Relaxed crystal structures

BaPt5In2 (Pnnm), relaxed in r2SCAN:
{"group": "Pnnm", "cell": {"a": 5.693, "b": 12.503, "c": 4.567}, "sites": [["Ba", "2a", 0, 0, 0], ["Pt", "2c", 0, 0.5, 0], ["Pt", "4g", 0.2848, 0.3225, 0], ["Pt", "4g", 0.4987, 0.1156, 0], ["In", "4g", 0.231, 0.6986, 0]]}

BaPt5In2 (Pnma), relaxed in r2SCAN:
{"group": "Pnma", "cell": {"a": 9.12, "b": 7.186, "c": 10.058}, "sites": [["Ba", "4c", 0.2525, 0.25, 0.1242], ["Pt", "8d", 0.5889, 0.0617, 0.1134], ["Pt", "8d", 0.5251, 0.0563, 0.6373], ["Pt", "4c", 0.072, 0.25, 0.6158], ["In", "4c", 0.2906, 0.25, 0.7796], ["In", "4c", 0.3422, 0.25, 0.4641]]}

BaPt5In2 (P-3m1), relaxed in r2SCAN:
{"group": "P-3m1", "cell": {"a": 5.662, "c": 24.546}, "sites": [["In", "2d", "1/3", "2/3", -0.0001], ["Pt", "6i", 0.4996, 0.5004, 0.0884], ["Ba", "2c", 0, 0, 0.1431], ["Pt", "2d", "2/3", "1/3", 0.1803], ["Ba", "2d", "1/3", "2/3", 0.2164], ["Pt", "6i", 0.8344, 0.1656, 0.2715], ["In", "2c", 0, 0, 0.3605], ["In", "2d", "2/3", "1/3", 0.3609], ["Pt", "6i", 0.8349, 0.1651, 0.4492], ["In", "2d", "1/3", "2/3", 0.4542]]}

BaPt5In2 (Imm2), relaxed in r2SCAN:
{"group": "Imm2", "cell": {"a": 12.392, "b": 4.598, "c": 5.716}, "sites": [["Ba", "2a", 0, 0, 0], ["Pt", "2b", 0, 0.5, 0.4982], ["Pt", "4c", 0.1151, 0, 0.5042], ["Pt", "4c", 0.3203, 0, 0.2823], ["In", "4c", 0.3024, 0, 0.7679]]}

BaPt5In2 (I4/mmm), relaxed in r2SCAN:
{"group": "I4/mmm", "cell": {"a": 4.334, "c": 16.165}, "sites": [["Ba", "2a", 0, 0, 0], ["Pt", "2b", 0, 0, 0.5], ["Pt", "8g", 0, 0.5, 0.1415], ["In", "4e", 0, 0, 0.2523]]}

CaPt5In2 (I4/mmm), relaxed in r2SCAN:
{"group": "I4/mmm", "cell": {"a": 4.226, "c": 15.521}, "sites": [["Ca", "2a", 0, 0, 0], ["Pt", "2b", 0, 0, 0.5], ["Pt", "8g", 0, 0.5, 0.1318], ["In", "4e", 0, 0, 0.2519]]}

BaPt5In2 (C2/m), relaxed in r2SCAN:
{"group": "C2/m", "cell": {"a": 12.77, "b": 4.54, "c": 5.621, "beta": 92.57}, "sites": [["Ba", "2a", 0, 0, 0], ["Pt", "2d", 0, 0.5, 0.5], ["Pt", "4i", 0.113, 0, 0.5], ["Pt", "4i", 0.6812, 0, 0.2494], ["In", "4i", 0.6994, 0, 0.7686]]}

BaPt5In2 (Amm2), relaxed in r2SCAN:
{"group": "Amm2", "cell": {"a": 9.956, "b": 4.522, "c": 14.444}, "sites": [["Ba", "2a", 0, 0, 0], ["Ba", "2b", 0.5, 0, 0.2015], ["Pt", "2a", 0, 0, 0.3305], ["Pt", "2b", 0.5, 0, 0.5034], ["Pt", "4c", 0.1863, 0, 0.1944], ["Pt", "4c", 0.2359, 0, 0.6039], ["Pt", "4c", 0.2607, 0, 0.8009], ["Pt", "4c", 0.3189, 0, 0.0244], ["In", "2a", 0, 0, 0.7129], ["In", "2b", 0.5, 0, 0.8869], ["In", "4c", 0.2488, 0, 0.4097]]}

BaPt5In2 (Cmc21), relaxed in r2SCAN:
{"group": "Cmc2_1", "cell": {"a": 4.554, "b": 13.835, "c": 10.532}, "sites": [["Ba", "4a", 0, 0.109, 0], ["Pt", "4a", 0, 0.5063, 0.2655], ["Pt", "4a", 0, 0.9179, 0.198], ["Pt", "4a", 0, 0.9044, 0.8106], ["In", "4a", 0, 0.3962, 0.0286], ["Pt", "4a", 0, 0.7832, 1.0068], ["In", "4a", 0, 0.7057, 0.2397], ["Pt", "4a", 0, 0.6929, 0.7821]]}

BaPt5In2 (Pna21), relaxed in r2SCAN:
{"group": "Pna2_1", "cell": {"a": 8.758, "b": 10.499, "c": 7.145}, "sites": [["Ba", "4a", 0.2517, 0.1072, 0.25], ["In", "4a", 0.6239, 0.1176, 0.0693], ["Pt", "4a", 0.6137, 0.1215, 0.4463], ["In", "4a", 0.5582, 0.6579, 0.0545], ["Pt", "4a", 0.5553, 0.6651, 0.4677], ["Pt", "4a", 0.0649, 0.5994, 0.2649], ["Pt", "4a", 0.3066, 0.7529, 0.2548], ["Pt", "4a", 0.3704, 0.4916, 0.2571]]}

BaPt5In2 (Pnma), relaxed in r2SCAN:
{"group": "Pnma", "cell": {"a": 8.942, "b": 7.172, "c": 10.299}, "sites": [["Ba", "4c", 0.2592, 0.25, 0.1153], ["Pt", "8d", 0.6357, 0.0578, 0.121], ["Pt", "8d", 0.5631, 0.0559, 0.6623], ["In", "4c", 0.0575, 0.25, 0.5961], ["Pt", "4c", 0.3101, 0.25, 0.74], ["In", "4c", 0.3834, 0.25, 0.48]]}
